Relaxed point defects in SrNb8O14 (Pbam)

Each is one defect in a periodic cell, named by the atoms that it adds and removes. Nearby atoms may have rearranged, and its site needn't be the most stable one. Unless it was free, the lattice is the bulk crystal's, which may come from another functional.

One Nb vacancy (Nb31O56Sr4, net moment 1 μB), relaxed in r2SCAN:
91
Lattice="9.2551 0 5.9489 -9.2551 0 5.9489 0 -10.2815 -5.9489" pbc="T T T"
O -0.014 -7.749 -4.434
Nb -1.106 -8.621 -2.984
O 2.474 -8.439 -2.973
O -2.223 -9.404 -1.474
O 4.565 -7.678 -1.465
O 2.396 -6.052 -1.471
Nb 1.113 -4.389 -1.463
Nb -5.811 -9.504 -1.389
Nb 3.478 -9.478 -1.383
O -0.086 -7.771 -1.448
Nb -1.2 -5.955 -1.357
O 2.409 -3.603 -0.051
Sr 0.026 -10.231 -0.005
O -7.112 -8.735 -0.013
O 2.181 -8.726 -0.012
Nb -3.535 -8.588 0.011
Nb 5.737 -8.567 -0.017
Nb 1.089 -6.842 -0.004
Sr 4.614 -5.171 0.004
Nb -1.116 -3.456 -0.013
O -2.46 -6.702 0.061
Sr -4.669 -5.102 0.116
Nb 1.156 -4.356 1.343
Nb -5.79 -9.503 1.375
Nb 3.469 -9.482 1.364
O -6.802 -6.134 1.406
Nb -1.159 -5.924 1.421
O 0.049 -2.529 1.448
O -2.21 -9.406 1.478
O 7.045 -9.391 1.467
O -0.063 -7.754 1.475
O -4.666 -7.719 1.481
O 4.575 -7.667 1.469
O 2.399 -6.034 1.459
O -2.398 -4.238 1.487
O -4.561 -2.607 1.472
O 2.207 -0.9 1.462
O 7.056 -6.994 2.945
Nb -5.785 -6.773 2.93
O 4.635 -5.134 2.89
O 2.15 -3.321 2.939
O 4.616 -10.276 2.967
Nb -1.051 -8.646 2.981
O 2.469 -8.412 2.964
Nb 3.554 -6.811 2.98
O 9.195 -5.173 2.989
O -4.602 -5.147 2.968
O 0.024 -5.102 3.006
Nb -3.502 -3.478 3.012
Nb 5.707 -3.467 2.988
O -7.084 -3.269 2.992
O -2.471 -1.839 2.967
Nb 1.043 -1.641 2.959
O -0.002 0 2.968
O 4.62 -0.017 2.959
O 0.007 -10.222 3.068
O -2.066 -6.94 3.078
O -9.214 -2.564 4.44
O 2.227 -0.891 4.448
O -2.218 -9.379 4.489
O -0.017 -7.701 4.527
O 4.571 -7.678 4.479
O 2.456 -5.981 4.513
O 6.806 -4.267 4.498
O -2.327 -4.206 4.522
O -4.577 -2.621 4.476
O 4.672 -2.604 4.478
O 0.049 -2.469 4.477
O -7.039 -0.898 4.466
Nb 1.319 -4.224 4.574
Nb -3.495 -0.785 4.551
Nb 5.784 -0.78 4.569
Nb -1.055 -5.892 4.651
O 2.407 -3.562 5.87
Nb -5.757 -1.712 5.931
O -2.244 -1.627 5.897
O 7.062 -1.559 5.939
Nb 1.183 -6.861 6.026
O -2.378 -6.661 6.002
Nb -1.048 -3.318 6.03
Nb 3.515 -1.695 5.952
O -0.015 -2.405 7.334
Nb -3.487 -0.799 7.315
Nb 5.785 -0.79 7.314
Nb -1.113 -5.936 7.43
O -4.57 -2.622 7.4
O 2.211 -0.861 7.413
O -2.319 -4.217 7.468
O -2.483 -1.843 8.919
Nb 1.135 -1.807 8.853
Sr 0.012 -0.061 11.776

Zr in place of one Nb atom (Nb31O56Sr4Zr, charge -1), loosely relaxed in r2SCAN:
92
Lattice="9.2551 0 5.9489 -9.2551 0 5.9489 0 -10.2815 5.9489" pbc="T T T"
O -2.439 -1.845 2.976
Nb 1.079 -1.683 2.973
O -0.003 -0.003 2.977
O -2.447 -4.265 4.485
O -4.587 -2.611 4.492
O 0.038 -2.532 4.473
O 2.207 -0.876 4.478
Nb -1.173 -5.94 4.572
Nb 1.161 -4.355 4.567
Nb -3.463 -0.79 4.573
Nb 5.8 -0.791 4.573
Nb 1.109 -6.836 5.945
O -2.474 -6.697 5.947
Sr 4.62 -5.142 5.95
O 2.468 -3.591 5.94
Nb -1.116 -3.453 5.941
Nb 3.514 -1.691 5.938
O -2.164 -1.554 5.948
Nb -5.741 -1.691 5.958
O 7.091 -1.554 5.951
Sr 0.013 -0.022 5.951
Nb -1.166 -5.939 7.322
Nb 1.161 -4.342 7.323
Nb -3.455 -0.793 7.326
O 2.206 -0.85 7.338
Nb 5.793 -0.792 7.325
O -2.202 -9.397 7.407
O -0.042 -7.762 7.408
O 4.589 -7.664 7.417
O 2.435 -6.033 7.391
O -2.434 -4.264 7.397
O 6.81 -4.266 7.414
O -4.583 -2.615 7.423
O 0.05 -2.55 7.351
O 4.667 -2.611 7.406
O -9.218 -2.534 7.425
O -7.05 -0.874 7.418
Nb -1.073 -8.61 8.924
O 2.427 -8.433 8.922
O -2.194 -6.988 8.925
O 7.043 -6.967 8.925
Nb -5.701 -6.816 8.924
Nb 3.537 -6.805 8.924
O -0.003 -5.154 8.923
O -4.629 -5.139 8.924
O 4.616 -5.138 8.924
O 9.244 -5.147 8.924
Nb -3.536 -3.469 8.923
Nb 5.698 -3.465 8.923
O 2.191 -3.385 8.922
O -7.054 -3.299 8.922
O -2.418 -1.849 8.924
Zr 1.101 -1.661 8.922
O 4.621 -0.001 8.923
O -2.201 -9.397 10.441
O -0.042 -7.76 10.438
O 9.207 -7.751 10.432
O -4.667 -7.654 10.437
O 4.589 -7.664 10.43
O -6.829 -6.028 10.439
O -4.582 -2.614 10.423
Nb -5.79 -9.488 10.533
Nb 3.468 -9.482 10.514
O 7.046 -9.386 10.451
O 2.434 -6.032 10.455
Nb -1.165 -5.936 10.526
O -2.436 -4.263 10.45
Nb 1.163 -4.341 10.522
O 0.051 -2.55 10.496
O 2.21 -0.852 10.506
O -7.084 -8.717 11.908
O 2.172 -8.718 11.887
Nb -3.516 -8.588 11.9
Nb 5.738 -8.588 11.897
Nb 1.11 -6.838 11.902
O -2.473 -6.696 11.9
Sr 4.619 -5.142 11.897
O 2.467 -3.592 11.907
Nb -1.116 -3.453 11.906
Sr 0.012 -0.019 11.885
Nb -5.786 -9.483 13.28
Nb 3.466 -9.489 13.262
O -2.209 -9.387 13.345
Nb -1.174 -5.941 13.277
Nb 1.159 -4.358 13.279
O -0.048 -7.753 13.363
O 4.588 -7.654 13.359
O 2.427 -6.03 13.356
O -4.616 -10.278 14.872
O -0.053 -10.24 14.88
Nb -1.081 -8.611 14.872
O 2.438 -8.443 14.871

Zr in place of one Nb atom (Nb31O56Sr4Zr, charge +1), loosely relaxed in r2SCAN:
92
Lattice="9.2551 0 5.9489 -9.2551 0 5.9489 0 -10.2815 5.9489" pbc="T T T"
O 0.036 -2.539 1.493
O -2.452 -1.837 2.982
Nb 1.075 -1.66 2.984
Nb -1.217 -5.939 4.53
O -2.447 -4.255 4.485
Nb 1.197 -4.345 4.527
O -4.603 -2.607 4.507
O 0.033 -2.538 4.47
O 2.193 -0.862 4.491
Nb -3.466 -0.789 4.582
Nb 5.797 -0.789 4.581
O 2.425 -3.588 5.942
Nb -1.118 -3.449 5.945
Nb 3.506 -1.672 5.947
Nb 1.103 -6.83 5.952
O -2.43 -6.693 5.952
Sr 4.615 -5.139 5.953
Nb -5.755 -1.673 5.965
O -2.175 -1.573 5.956
O 7.08 -1.573 5.96
Sr -9.243 -0.023 5.958
Sr 0.009 -0.017 5.973
Nb -3.454 -0.79 7.336
O 2.2 -0.837 7.348
Nb 5.785 -0.789 7.33
O -2.195 -9.401 7.414
O -0.042 -7.747 7.42
O 4.599 -7.658 7.416
O 2.43 -6.036 7.4
Nb -1.195 -5.934 7.364
O -2.433 -4.255 7.406
Nb 1.191 -4.343 7.362
O 6.811 -4.255 7.428
O -4.597 -2.611 7.422
O 0.054 -2.564 7.358
O 4.65 -2.609 7.408
O -7.063 -0.861 7.423
O -4.635 -10.277 8.932
O -0.002 -10.278 8.923
O 4.637 -10.273 8.931
Nb -1.073 -8.62 8.932
O 2.435 -8.43 8.929
O -2.234 -7 8.932
O 6.989 -6.982 8.931
Nb -5.668 -6.83 8.929
Nb 3.573 -6.819 8.929
O -4.631 -5.134 8.936
O 0 -5.148 8.931
O 4.611 -5.132 8.933
O 9.244 -5.145 8.931
Nb -3.573 -3.446 8.929
O 2.224 -3.366 8.931
Nb 5.659 -3.443 8.93
O -7.002 -3.268 8.932
O -2.428 -1.843 8.933
Zr 1.098 -1.643 8.931
O -2.19 -9.403 10.449
O -0.042 -7.745 10.44
O 4.6 -7.657 10.444
O 9.206 -7.733 10.428
O -6.836 -6.03 10.44
O -4.594 -2.612 10.439
Nb -5.795 -9.481 10.538
Nb 3.468 -9.475 10.522
O 7.056 -9.391 10.462
O -4.657 -7.647 10.452
O 2.429 -6.034 10.459
Nb -1.195 -5.931 10.496
O -2.432 -4.251 10.455
Nb 1.19 -4.341 10.498
O 0.053 -2.56 10.503
O 2.197 -0.836 10.513
O -7.077 -8.688 11.916
O 2.181 -8.691 11.895
Nb -3.501 -8.59 11.908
Nb 5.749 -8.596 11.903
Nb 1.107 -6.836 11.909
O -2.43 -6.688 11.909
Sr 4.615 -5.14 11.9
O 2.424 -3.59 11.917
Nb -1.115 -3.45 11.915
Nb -5.785 -9.477 13.286
Nb 3.465 -9.482 13.273
O -2.203 -9.388 13.349
Nb -1.215 -5.941 13.332
Nb 1.198 -4.345 13.337
O -0.049 -7.732 13.383
O 4.599 -7.647 13.357
O 2.421 -6.031 13.369
O -0.063 -10.24 14.865
Nb -1.078 -8.628 14.881
O 2.445 -8.44 14.879

Zr in place of one Nb atom (Nb31O56Sr4Zr, atomic moments summing to 0.9 μB), loosely relaxed in r2SCAN:
92
Lattice="9.2551 0 5.9489 -9.2551 0 5.9489 0 -10.2815 5.9489" pbc="T T T"
O -2.436 -1.844 2.966
Nb 1.067 -1.656 2.973
Nb -1.209 -5.909 4.541
O -2.447 -4.238 4.494
O -4.592 -2.613 4.476
O 0.014 -2.487 4.486
O 2.191 -0.875 4.487
Nb 1.117 -4.309 4.566
Nb -3.461 -0.793 4.566
Nb 5.785 -0.797 4.574
Zr 1.224 -6.945 5.922
O -2.441 -6.718 5.92
O 2.458 -3.582 5.941
Nb -1.126 -3.427 5.948
Nb -5.731 -1.706 5.947
Nb 3.505 -1.688 5.94
O 7.081 -1.567 5.949
O -2.164 -1.542 5.939
Sr 9.223 -0.063 5.966
Nb -1.126 -5.906 7.283
Nb 1.17 -4.291 7.332
Nb -3.451 -0.794 7.322
Nb 5.784 -0.798 7.321
O -2.217 -9.409 7.41
O -0.05 -7.747 7.402
O 4.578 -7.679 7.408
O 2.484 -5.966 7.412
O -2.42 -4.258 7.402
O 6.813 -4.264 7.391
O -4.578 -2.628 7.405
O 4.652 -2.623 7.402
O -9.22 -2.523 7.406
O 0.031 -2.496 7.416
O -7.036 -0.913 7.414
O 2.196 -0.881 7.402
O 0.011 -10.263 8.867
Nb -1.09 -8.586 8.907
O 2.44 -8.439 8.912
O -2.172 -6.951 8.885
O 7.017 -6.978 8.895
Nb -5.709 -6.809 8.917
Nb 3.546 -6.806 8.909
O -4.611 -5.151 8.913
O 0.02 -5.141 8.914
Nb -3.546 -3.469 8.911
Nb 5.688 -3.46 8.913
O -7.093 -3.309 8.936
O 2.189 -3.284 8.934
O -2.433 -1.842 8.927
Nb 1.059 -1.643 8.928
O -4.626 -0.012 8.925
O 4.617 -0.008 8.919
O 4.652 -5.15 8.961
O -2.209 -9.393 10.419
O 7.042 -9.408 10.429
O -0.047 -7.761 10.431
O -4.699 -7.663 10.447
O 4.579 -7.666 10.436
O -6.837 -5.968 10.406
O 2.425 -6.023 10.44
O -2.427 -4.256 10.437
O -4.59 -2.622 10.429
O 0.039 -2.515 10.443
O 2.205 -0.897 10.447
Nb -5.782 -9.512 10.517
Nb 3.46 -9.48 10.52
Nb -1.155 -5.928 10.503
Nb 1.167 -4.34 10.522
Sr -0.014 -10.26 11.903
O -7.121 -8.817 11.915
O 2.161 -8.721 11.895
Nb -3.519 -8.595 11.897
Nb 5.735 -8.592 11.894
Nb 1.107 -6.835 11.89
O -2.468 -6.7 11.872
Sr 4.624 -5.153 11.887
Sr -4.613 -5.098 11.874
O 2.468 -3.593 11.905
Nb -1.116 -3.455 11.895
Nb -5.773 -9.516 13.283
Nb 3.457 -9.487 13.269
O -2.198 -9.406 13.337
O -0.05 -7.761 13.349
Nb -1.174 -5.942 13.253
Nb 1.152 -4.352 13.273
O 4.58 -7.661 13.358
O 2.418 -6.028 13.353
O -0.005 -10.277 14.879
Nb -1.088 -8.58 14.884
O 2.437 -8.443 14.878
O -0.007 -5.152 14.859
O -0.037 -7.764 16.34

Zr in place of one Nb atom (Nb31O56Sr4Zr, charge +3), loosely relaxed in r2SCAN:
92
Lattice="9.2551 0 5.9489 -9.2551 0 5.9489 0 -10.2815 5.9489" pbc="T T T"
O 0.012 -2.538 1.479
O -2.452 -1.848 2.961
Nb 1.057 -1.645 2.955
O -0.013 -0.002 2.975
Nb 1.209 -4.345 4.467
O -2.423 -4.237 4.509
O -4.607 -2.626 4.483
O 0.058 -2.535 4.492
O 2.188 -0.889 4.478
Nb -1.189 -5.914 4.565
Nb -3.478 -0.813 4.559
Nb 5.785 -0.796 4.56
Nb 1.092 -6.913 5.92
Sr -4.651 -5.111 5.948
O 2.474 -3.65 5.873
Nb -5.765 -1.698 5.936
Nb 3.501 -1.694 5.929
O -2.187 -1.632 5.918
O 7.064 -1.573 5.943
O -2.424 -6.704 5.975
Nb -1.07 -3.448 5.953
Sr 9.214 -0.021 5.966
O 2.409 -6.094 7.322
Nb -3.47 -0.813 7.307
Nb 5.774 -0.805 7.318
O -2.208 -9.411 7.407
O -0.04 -7.771 7.42
O 4.594 -7.681 7.402
Nb -1.182 -5.965 7.371
O -2.347 -4.264 7.442
O 6.803 -4.266 7.395
O -4.59 -2.639 7.387
O 0.113 -2.633 7.435
O 4.638 -2.62 7.408
O -7.076 -0.882 7.396
O 2.171 -0.896 7.395
Zr 1.574 -4.262 7.586
Nb -1.098 -8.63 8.928
O 2.426 -8.442 8.913
O -2.232 -6.977 8.892
Nb 3.608 -6.865 8.943
O 6.993 -6.95 8.928
Nb -5.683 -6.833 8.89
O 0.077 -5.155 8.892
O -4.635 -5.144 8.91
O 4.554 -5.118 8.889
O 9.229 -5.146 8.92
Nb 5.672 -3.46 8.914
Nb -3.573 -3.449 8.916
O -7.055 -3.294 8.906
O -2.441 -1.837 8.911
O -4.639 -0.009 8.899
O 4.602 -0.01 8.92
Nb 1.011 -1.562 8.953
O 2.264 -3.167 9.07
O -2.207 -9.414 10.433
O 7.042 -9.402 10.424
O -0.053 -7.76 10.424
O -4.684 -7.657 10.438
O 4.607 -7.668 10.431
O 9.186 -7.749 10.417
O -6.875 -6.029 10.419
O 2.411 -6.024 10.421
O -2.435 -4.268 10.429
O -4.594 -2.616 10.418
O 0.011 -2.529 10.425
Nb -5.813 -9.48 10.501
Nb 3.449 -9.501 10.508
Nb -1.175 -5.931 10.474
Nb 1.16 -4.33 10.541
O 2.148 -0.858 10.477
Sr -4.561 -5.199 11.805
Sr -0.006 -10.254 11.863
O -7.126 -8.724 11.868
O 2.166 -8.714 11.879
Nb -3.517 -8.601 11.881
Nb 5.741 -8.605 11.899
Nb 1.107 -6.844 11.884
O -2.43 -6.712 11.873
O 2.435 -3.589 11.928
Nb -1.138 -3.449 11.897
Nb -5.806 -9.49 13.267
Nb 3.443 -9.501 13.262
O -2.212 -9.415 13.343
O 4.582 -7.673 13.347
Nb -1.203 -5.931 13.275
Nb 1.16 -4.356 13.291
O -0.062 -7.747 13.357
O 2.401 -6.036 13.356
Nb -1.149 -8.569 14.845
O -0.035 -10.261 14.858
O 2.426 -8.446 14.857

Zr in place of one Nb atom (Nb31O56Sr4Zr, charge +2, atomic moments summing to 0.9 μB), loosely relaxed in r2SCAN:
92
Lattice="9.2551 0 5.9489 -9.2551 0 5.9489 0 -10.2815 5.9489" pbc="T T T"
O -2.446 -1.85 2.964
Nb 1.069 -1.66 2.957
O -0.009 -0.005 2.97
Nb 1.157 -4.328 4.526
O -2.424 -4.241 4.509
O -4.597 -2.624 4.483
O 0.038 -2.512 4.495
O 2.191 -0.892 4.481
Nb -1.177 -5.921 4.577
Nb -3.473 -0.808 4.56
Nb 5.789 -0.798 4.561
Nb 1.099 -6.917 5.907
O 2.483 -3.656 5.891
Nb -1.084 -3.441 5.946
Nb -5.76 -1.704 5.937
Nb 3.504 -1.698 5.932
O -2.174 -1.601 5.927
O 7.07 -1.567 5.945
O -2.438 -6.695 5.977
Sr 9.228 -0.022 5.959
O 2.445 -6.079 7.338
Nb -1.141 -5.973 7.343
Nb -3.465 -0.812 7.314
Nb 5.78 -0.805 7.323
O -2.206 -9.406 7.403
O -0.026 -7.788 7.409
O 4.606 -7.69 7.412
O -2.332 -4.258 7.44
O 6.806 -4.267 7.393
O -4.579 -2.642 7.389
O 0.091 -2.572 7.45
O 4.644 -2.62 7.411
O -9.237 -2.536 7.424
O -7.067 -0.89 7.405
O 2.184 -0.891 7.405
Zr 1.524 -4.258 7.562
Nb -1.091 -8.632 8.923
O 2.426 -8.441 8.914
O -2.206 -6.974 8.883
Nb 3.589 -6.855 8.93
O 7.016 -6.947 8.925
Nb -5.7 -6.823 8.904
O -4.629 -5.145 8.914
O 0.066 -5.142 8.884
O 4.574 -5.125 8.908
O 9.228 -5.141 8.926
Nb -3.555 -3.457 8.911
Nb 5.685 -3.465 8.916
O -7.075 -3.314 8.923
O -2.434 -1.839 8.917
Nb 1.006 -1.569 8.945
O -4.635 -0.012 8.907
O 4.609 -0.008 8.92
O 2.259 -3.183 9.049
O -2.201 -9.411 10.431
O 7.039 -9.395 10.424
O -0.047 -7.758 10.416
O 9.189 -7.753 10.412
O -4.686 -7.656 10.44
O 4.597 -7.671 10.431
O -6.869 -6.024 10.439
O 2.416 -6.021 10.425
O -2.427 -4.266 10.428
O -4.586 -2.617 10.419
O 0.018 -2.523 10.43
Nb -5.806 -9.487 10.507
Nb 3.447 -9.495 10.508
Nb -1.169 -5.931 10.478
Nb 1.158 -4.331 10.544
O 2.164 -0.862 10.476
Sr -4.569 -5.192 11.81
Sr -0.006 -10.265 11.867
O -7.12 -8.739 11.885
O 2.163 -8.722 11.886
Nb -3.515 -8.597 11.881
Nb 5.742 -8.591 11.9
Nb 1.112 -6.844 11.883
O -2.437 -6.711 11.867
Sr 4.614 -5.128 11.896
O 2.44 -3.592 11.926
Nb -1.135 -3.447 11.896
Nb -5.8 -9.495 13.274
Nb 3.443 -9.495 13.271
O -2.205 -9.415 13.34
Nb -1.19 -5.93 13.26
Nb 1.152 -4.359 13.285
O -0.061 -7.749 13.351
O 4.576 -7.67 13.355
O 2.405 -6.034 13.355
Nb -1.148 -8.569 14.845
O -0.021 -10.244 14.883
O 2.427 -8.442 14.865

One interstitial He atom (HeNb32O56Sr4), relaxed in r2SCAN with the lattice free:
93
Lattice="-9.2778 0.0003 -5.9524 9.2778 -0.0003 -5.9524 0.0003 -10.278 5.9524" pbc="T T T"
O -2.482 -1.853 -8.937
Nb 1.089 -1.67 -8.936
O -2.412 -4.253 -7.434
O -4.587 -2.614 -7.43
O 0.052 -2.531 -7.43
O 2.215 -0.894 -7.42
Nb -1.15 -5.921 -7.334
Nb 1.166 -4.348 -7.335
Nb -3.482 -0.79 -7.338
Nb 5.799 -0.785 -7.335
Nb 1.108 -6.835 -5.954
O -2.437 -6.698 -5.966
O 2.44 -3.584 -5.954
Nb -1.112 -3.44 -5.961
Nb -5.749 -1.703 -5.963
Nb 3.529 -1.703 -5.958
O -2.208 -1.564 -5.965
O 7.07 -1.564 -5.956
Sr -0.011 -0.006 -5.965
Sr 9.267 -0.006 -5.953
Nb -1.167 -5.926 -4.584
Nb 1.148 -4.344 -4.584
Nb -3.479 -0.785 -4.586
Nb 5.796 -0.79 -4.583
O -2.23 -9.392 -4.484
O -0.059 -7.747 -4.491
O 4.524 -7.639 -4.547
O 2.39 -6.018 -4.474
O -2.42 -4.251 -4.49
O 6.866 -4.253 -4.487
O -4.586 -2.612 -4.498
O 4.691 -2.614 -4.491
O -9.225 -2.531 -4.491
O 0.047 -2.524 -4.493
O -7.063 -0.894 -4.5
O 2.224 -0.896 -4.486
O 0.001 -10.277 -2.985
Nb -1.095 -8.605 -2.984
He 5.721 -8.51 -2.984
O 2.484 -8.433 -2.984
O -2.164 -6.99 -2.984
O 7.182 -6.958 -2.984
Nb -5.727 -6.811 -2.984
Nb 3.518 -6.795 -2.984
O 4.643 -5.153 -2.986
O -4.643 -5.14 -2.985
O -0.011 -5.133 -2.984
Nb -3.559 -3.46 -2.984
Nb 5.728 -3.468 -2.984
O -7.117 -3.285 -2.984
O 2.158 -3.294 -2.984
O -2.483 -1.849 -2.984
Nb 1.095 -1.681 -2.984
O -4.689 -0.063 -2.984
O 4.633 -0.008 -2.984
O -2.23 -9.392 -1.485
O 7.081 -9.399 -1.456
O -4.692 -7.677 -1.487
O -0.059 -7.747 -1.477
O 9.24 -7.749 -1.476
O -6.857 -6.029 -1.467
O 2.391 -6.018 -1.494
O -2.42 -4.251 -1.478
O -4.586 -2.612 -1.47
O 0.047 -2.524 -1.476
O 2.224 -0.895 -1.482
Nb -5.805 -9.492 -1.388
Nb 3.47 -9.493 -1.376
O 4.524 -7.638 -1.422
Nb -1.167 -5.926 -1.385
Nb 1.148 -4.344 -1.384
O -7.093 -8.733 -0.015
O 2.185 -8.733 -0.001
Nb -3.535 -8.582 -0.01
Nb 5.743 -8.583 -0.006
Nb 1.108 -6.835 -0.014
O -2.438 -6.698 -0.002
Sr -4.636 -5.152 -0.002
Sr 4.642 -5.152 -0.01
O 2.439 -3.584 -0.014
Nb -1.111 -3.44 -0.007
Nb -5.808 -9.492 1.36
Nb 3.473 -9.492 1.372
O -2.197 -9.398 1.44
Nb -1.15 -5.921 1.366
Nb 1.166 -4.348 1.367
O -0.038 -7.749 1.46
O 4.586 -7.678 1.471
O 2.42 -6.029 1.451
O 0.013 -10.27 2.967
Nb -1.035 -8.605 2.968
O 2.474 -8.426 2.968
O 0.012 -5.137 2.968

One interstitial C atom (CNb32O56Sr4), relaxed in r2SCAN with the lattice free:
93
Lattice="-9.2791 -0.0057 -5.9764 9.2791 0.0057 -5.9764 -0.0063 -10.2935 5.9764" pbc="T T T"
O -2.492 -1.853 -8.964
Nb 1.1 -1.63 -9.016
O 0.003 -0.002 -8.971
O -2.392 -4.272 -7.462
O -4.588 -2.617 -7.465
O 0.078 -2.562 -7.461
O 2.225 -0.884 -7.46
Nb -1.235 -5.96 -7.428
Nb 1.234 -4.338 -7.428
Nb -3.49 -0.793 -7.359
Nb 5.803 -0.783 -7.364
Nb 1.117 -6.93 -5.983
O -2.456 -6.693 -5.983
C 0 -5.149 -5.983
O 2.456 -3.605 -5.983
Nb -1.117 -3.368 -5.983
Nb -5.735 -1.696 -5.983
Nb 3.536 -1.684 -5.983
O -2.16 -1.597 -5.983
O 7.082 -1.562 -5.983
Sr 9.209 -0.034 -5.983
Nb -3.49 -0.793 -4.606
Nb 5.803 -0.783 -4.602
O -2.226 -9.414 -4.506
O -0.079 -7.737 -4.505
O 4.587 -7.681 -4.501
Nb -1.235 -5.96 -4.538
O 2.391 -6.026 -4.504
O -2.392 -4.272 -4.504
Nb 1.234 -4.338 -4.538
O 6.864 -4.261 -4.508
O -4.588 -2.617 -4.501
O 0.078 -2.562 -4.505
O 4.682 -2.607 -4.517
O -9.219 -2.546 -4.512
O -7.044 -0.897 -4.494
O 2.225 -0.884 -4.506
O 2.491 -8.446 -3.001
O -2.155 -6.976 -3.021
O 7.124 -6.97 -2.968
Nb -5.69 -6.849 -3.016
Nb 3.589 -6.843 -2.973
O -9.279 -5.155 -2.987
O -4.64 -5.152 -2.995
O 0 -5.149 -3.002
O 4.639 -5.146 -2.995
Nb -3.59 -3.456 -2.973
Nb 5.689 -3.45 -3.016
O -7.124 -3.328 -2.968
O 2.155 -3.323 -3.021
O -2.492 -1.853 -3.001
O -4.637 -0.005 -3.002
O 0.003 -0.002 -2.995
O 4.642 0 -2.988
Nb -1.101 -8.668 -2.949
Nb 1.1 -1.63 -2.949
O -2.236 -9.408 -1.495
O 7.053 -9.408 -1.483
O -0.061 -7.758 -1.477
O -4.692 -7.687 -1.488
O 4.596 -7.686 -1.472
O 9.2 -7.731 -1.484
O -6.888 -6.032 -1.485
O 2.415 -6.032 -1.481
O -2.415 -4.266 -1.481
O -4.597 -2.612 -1.472
O 0.06 -2.54 -1.477
O 2.235 -0.891 -1.495
Nb -5.79 -9.512 -1.383
Nb 3.475 -9.51 -1.388
Nb -1.165 -5.929 -1.371
Nb 1.164 -4.37 -1.371
Sr 0.069 -10.259 -0.006
O -7.12 -8.707 -0.006
O 2.196 -8.731 -0.006
Nb -3.545 -8.608 -0.006
Nb 5.742 -8.609 -0.006
Nb 1.105 -6.847 -0.006
O -2.446 -6.716 -0.006
Sr -4.564 -5.173 -0.006
Sr 4.564 -5.126 -0.006
O 2.445 -3.583 -0.006
Nb -1.106 -3.452 -0.006
Nb -5.79 -9.512 1.37
Nb 3.475 -9.51 1.375
Nb -1.165 -5.929 1.359
Nb 1.164 -4.37 1.359
O -2.236 -9.408 1.482
O -0.061 -7.758 1.464
O 4.596 -7.686 1.459
O 2.415 -6.032 1.468
Nb -1.101 -8.668 2.936
O 2.491 -8.446 2.988

One interstitial Ni atom (Nb32NiO56Sr4, net moment 1.9 μB), relaxed in r2SCAN with the lattice free:
93
Lattice="-9.3017 -0.0158 -5.978 9.3017 0.0158 -5.978 -0.0176 -10.2821 5.978" pbc="T T T"
O -2.473 -1.818 -8.972
Nb 1.083 -1.675 -8.972
O -2.431 -4.246 -7.468
O -4.604 -2.606 -7.462
O 0.045 -2.521 -7.459
O 2.228 -0.875 -7.454
Nb -1.179 -5.918 -7.375
Nb 1.151 -4.348 -7.371
Nb -3.512 -0.803 -7.35
Nb 5.804 -0.774 -7.363
Nb 1.09 -6.828 -6.039
O -2.468 -6.704 -5.993
O 2.454 -3.598 -5.981
Nb -1.11 -3.435 -5.989
Nb -5.766 -1.709 -5.986
Nb 3.535 -1.693 -5.98
O -2.213 -1.555 -5.979
O 7.089 -1.539 -5.987
Sr -4.622 -5.084 -5.889
Sr 0.019 -0.022 -5.946
Nb -1.199 -5.918 -4.641
Nb 1.154 -4.337 -4.63
Nb -3.498 -0.79 -4.603
Nb 5.79 -0.787 -4.616
O -2.255 -9.4 -4.528
O -0.053 -7.737 -4.474
O -2.424 -4.255 -4.505
O 6.87 -4.23 -4.498
O -4.604 -2.618 -4.512
O 4.698 -2.59 -4.504
O -9.256 -2.536 -4.506
O 0.051 -2.539 -4.509
O -7.074 -0.891 -4.512
O 2.226 -0.878 -4.505
O 2.352 -6.086 -4.429
O 4.623 -10.265 -2.994
O -0.013 -10.244 -2.994
Nb -1.25 -8.713 -2.994
O 2.496 -8.413 -2.994
O -2.145 -7.003 -2.994
Ni 1.136 -7.014 -2.994
O 7.108 -6.971 -2.994
Nb -5.739 -6.829 -2.994
Nb 3.814 -6.792 -2.994
O 0.02 -5.219 -2.994
O -4.652 -5.147 -2.994
O 4.653 -5.117 -2.994
O 9.289 -5.114 -2.994
Nb -3.567 -3.456 -2.994
Nb 5.786 -3.398 -2.994
O -7.148 -3.292 -2.994
O 2.131 -3.302 -2.994
O -2.504 -1.843 -2.994
Nb 1.093 -1.666 -2.994
O -0.011 -0.004 -2.994
O 2.352 -6.086 -1.559
O -2.255 -9.4 -1.46
O 7.038 -9.386 -1.486
O -4.712 -7.688 -1.484
O -0.053 -7.737 -1.513
O 4.627 -7.666 -1.474
O 9.221 -7.728 -1.484
O -6.892 -6.035 -1.482
O -2.424 -4.255 -1.483
O -4.604 -2.618 -1.475
O 0.051 -2.539 -1.479
O 2.226 -0.878 -1.483
Nb -5.837 -9.503 -1.386
Nb 3.451 -9.507 -1.374
Nb 1.154 -4.337 -1.358
Nb -1.199 -5.918 -1.347
Sr -4.622 -5.084 -0.099
O -7.117 -8.727 -0.011
O 2.184 -8.711 0.001
Nb -3.569 -8.596 -0.008
Nb 5.733 -8.58 -0.002
O -2.468 -6.704 0.005
O 2.454 -3.598 -0.006
Nb -1.11 -3.435 0.001
Sr 0.019 -0.022 -0.042
Nb 1.09 -6.828 0.052
Nb -5.85 -9.523 1.365
Nb 3.465 -9.487 1.376
Nb -1.179 -5.918 1.387
Nb 1.151 -4.348 1.383
O -2.264 -9.402 1.476
O -4.674 -7.682 1.464
O -0.081 -7.744 1.474
O 4.59 -7.672 1.474
O 2.409 -6.019 1.472
O 4.637 -10.27 2.984
Nb -1.134 -8.617 2.984
O 2.483 -8.423 2.984
